Relaxed structures: Fm-3m SrCl2(111) on I41/a SrAu2O4(110)

4 cells of SrCl2(111) on 2 of SrAu2O4(110), with [1-21] along [1-10]; the film is strained by +3.6% and +2.4% in the plane and −3.3% along its normal. The learned potential PET-MAD placed the film on the substrate, for up to three pairs of terminations. DFT then relaxed up to 6 Å on each side of the interface, with the rest of the substrate held and the rest of the film rigid, and the same atoms of each slab alone.

The strained slab of Fm-3m SrCl2(111) alone (40 Cl and 20 Sr atoms), relaxed in r2SCAN+rVV10:
60
Lattice="5.68 6.6343 0 -7.7489 6.6343 0 0 0 30.72" pbc="T T F"
Cl -1.928 2.079 6.607
Cl 2.849 3.738 6.607
Cl -5.803 5.396 6.607
Cl -1.026 7.055 6.607
Sr 0.958 1.53 7.619
Sr -2.916 4.847 7.619
Sr 1.861 6.506 7.619
Sr -2.013 9.823 7.619
Cl -0.035 4.293 8.532
Cl 4.743 5.951 8.532
Cl -3.909 7.61 8.532
Cl 0.868 9.268 8.532
Cl 0.973 1.545 10.552
Cl -2.902 4.862 10.552
Cl 1.876 6.521 10.552
Cl -1.999 9.838 10.552
Sr -0.019 4.308 11.473
Sr 4.759 5.967 11.473
Sr -3.893 7.625 11.473
Sr 0.884 9.284 11.473
Cl -1.913 2.096 12.402
Cl 2.865 3.755 12.402
Cl -5.787 5.413 12.402
Cl -1.01 7.072 12.402
Cl -0.017 4.31 14.43
Cl 4.76 5.969 14.43
Cl -3.892 7.627 14.43
Cl 0.886 9.286 14.43
Sr -1.912 2.097 15.36
Sr 2.865 3.755 15.36
Sr -5.786 5.414 15.36
Sr -1.009 7.072 15.36
Cl 0.971 1.543 16.29
Cl -2.903 4.86 16.29
Cl 1.874 6.519 16.29
Cl -2 9.836 16.29
Cl -1.91 2.099 18.317
Cl 2.867 3.757 18.317
Cl -5.785 5.416 18.317
Cl -1.008 7.074 18.317
Sr 0.972 1.544 19.248
Sr -2.902 4.861 19.248
Sr 1.875 6.52 19.248
Sr -2 9.837 19.248
Cl -0.019 4.309 20.169
Cl 4.759 5.968 20.169
Cl -3.893 7.626 20.169
Cl 0.884 9.285 20.169
Cl 0.988 1.568 22.188
Cl -2.886 4.885 22.188
Cl 1.891 6.543 22.188
Cl -1.984 9.861 22.188
Sr -0.001 4.331 23.102
Sr 4.777 5.99 23.102
Sr -3.875 7.648 23.102
Sr 0.902 9.307 23.102
Cl -1.896 2.119 24.113
Cl 2.881 3.778 24.113
Cl -5.77 5.436 24.113
Cl -0.993 7.095 24.113
